Relaxed structures: P213 RhSi(100) on I41/a HfGeO4(001)

1 cell of RhSi(100) on 1 of HfGeO4(001), with [001] along [100]; the film is strained by +3.6% and +3.6% in the plane and −2.3% along its normal. The learned potential PET-MAD placed the film on the substrate, for up to three pairs of terminations. DFT then relaxed up to 6 Å on each side of the interface, with the rest of the substrate held and the rest of the film rigid, and the same atoms of each slab alone.

The interface (7 Ge, 7 Hf, 28 O, 10 Rh and 10 Si atoms), relaxed in r2SCAN+rVV10:
62
Lattice="4.8456 0 0 0 4.8456 0 0 0 43.2" pbc="T T F"
O 1.048 1.24 7.107
O 3.796 3.604 7.107
Ge 0 4.843 7.826
Hf 2.422 2.421 8.082
O 3.603 0.878 8.776
O 1.244 3.966 8.776
O 1.32 1.579 9.798
O 3.525 3.266 9.799
Ge 0 2.422 10.615
Hf 2.423 4.844 10.61
O 4.005 1.115 11.465
O 0.842 3.731 11.465
O 1.584 1.122 12.38
O 3.261 3.724 12.38
Hf 0 0 13.243
Ge 2.423 2.423 13.243
O 3.724 1.584 14.106
O 1.122 3.261 14.106
O 1.122 0.839 14.993
O 3.724 4.007 14.993
Ge 2.423 0 15.856
Hf 0 2.423 15.856
O 3.261 1.301 16.719
O 1.584 3.545 16.719
O 0.839 1.301 17.606
O 4.007 3.545 17.606
Ge 0 0 18.469
Hf 2.423 2.423 18.469
O 3.541 0.838 19.318
O 1.29 4.006 19.34
O 1.312 1.585 20.236
O 3.543 3.272 20.244
Hf 2.424 0.004 21.101
Ge 0.01 2.432 21.081
O 4.011 1.114 21.894
O 0.854 3.707 21.966
O 1.572 1.16 22.913
O 3.25 3.758 22.927
Hf 4.843 0.043 23.665
Ge 2.443 2.435 23.8
O 3.795 1.557 24.446
O 1.155 3.347 24.644
Rh 4.659 0.899 26.393
Si 0.761 3.513 26.394
Si 2.227 0.836 27.072
Rh 3.193 3.399 27.231
Si 4.705 0.005 28.587
Rh 0.806 2.437 28.556
Si 3.135 2.446 29.401
Rh 2.171 4.835 29.487
Rh 4.584 0.969 30.784
Si 0.704 3.342 30.824
Si 2.256 0.908 31.671
Rh 3.268 3.401 31.751
Rh 0.802 2.385 33.014
Si 4.693 0.026 33.09
Rh 2.147 0.015 33.901
Si 3.117 2.386 33.922
Rh 4.651 0.912 35.296
Si 0.644 3.297 35.442
Rh 3.068 3.326 36.038
Si 2.269 1.033 36.067

The slab of I41/a HfGeO4(001) alone (7 Ge, 7 Hf and 28 O atoms), relaxed in r2SCAN+rVV10:
42
Lattice="4.8456 0 0 0 4.8456 0 0 0 30.72" pbc="T T F"
O 1.048 1.24 6.614
O 3.796 3.604 6.614
Ge 0 4.843 7.333
Hf 2.422 2.421 7.589
O 3.603 0.878 8.283
O 1.244 3.966 8.283
O 1.32 1.579 9.305
O 3.525 3.266 9.305
Ge 0 2.422 10.121
Hf 2.423 4.844 10.117
O 4.005 1.115 10.972
O 0.842 3.731 10.972
O 1.584 1.122 11.886
O 3.261 3.724 11.886
Hf 0 0 12.75
Ge 2.423 2.423 12.75
O 3.724 1.584 13.613
O 1.122 3.261 13.613
O 1.122 0.839 14.499
O 3.724 4.007 14.499
Ge 2.423 0 15.363
Hf 0 2.423 15.363
O 3.261 1.301 16.226
O 1.584 3.545 16.226
O 0.839 1.301 17.113
O 4.007 3.545 17.113
Ge 0 0 17.976
Hf 2.423 2.423 17.976
O 3.542 0.835 18.83
O 1.303 4.011 18.83
O 1.306 1.583 19.752
O 3.54 3.262 19.752
Hf 2.423 0 20.603
Ge 0 2.422 20.606
O 4.005 1.096 21.419
O 0.84 3.748 21.418
O 1.541 1.183 22.437
O 3.305 3.662 22.437
Hf 0 4.845 23.141
Ge 2.423 2.422 23.39
O 3.662 1.375 24.107
O 1.183 3.469 24.108

The strained slab of P213 RhSi(100) alone (10 Rh and 10 Si atoms), relaxed in r2SCAN+rVV10:
20
Lattice="4.8456 0 0 0 4.8456 0 0 0 23.04" pbc="T T F"
Rh 4.783 0.982 6.736
Si 0.728 3.551 6.748
Si 2.372 0.957 7.305
Rh 3.184 3.401 7.434
Si 4.715 0.052 8.863
Rh 0.829 2.526 8.885
Rh 2.242 0.064 9.709
Si 3.172 2.516 9.664
Rh 4.622 1.007 11.06
Si 0.738 3.436 11.114
Si 2.275 0.966 11.931
Rh 3.286 3.46 12.011
Rh 0.821 2.444 13.274
Si 4.711 0.084 13.351
Rh 2.165 0.073 14.162
Si 3.135 2.444 14.183
Rh 4.669 0.971 15.556
Si 0.662 3.355 15.703
Si 2.288 1.091 16.328
Rh 3.087 3.385 16.298
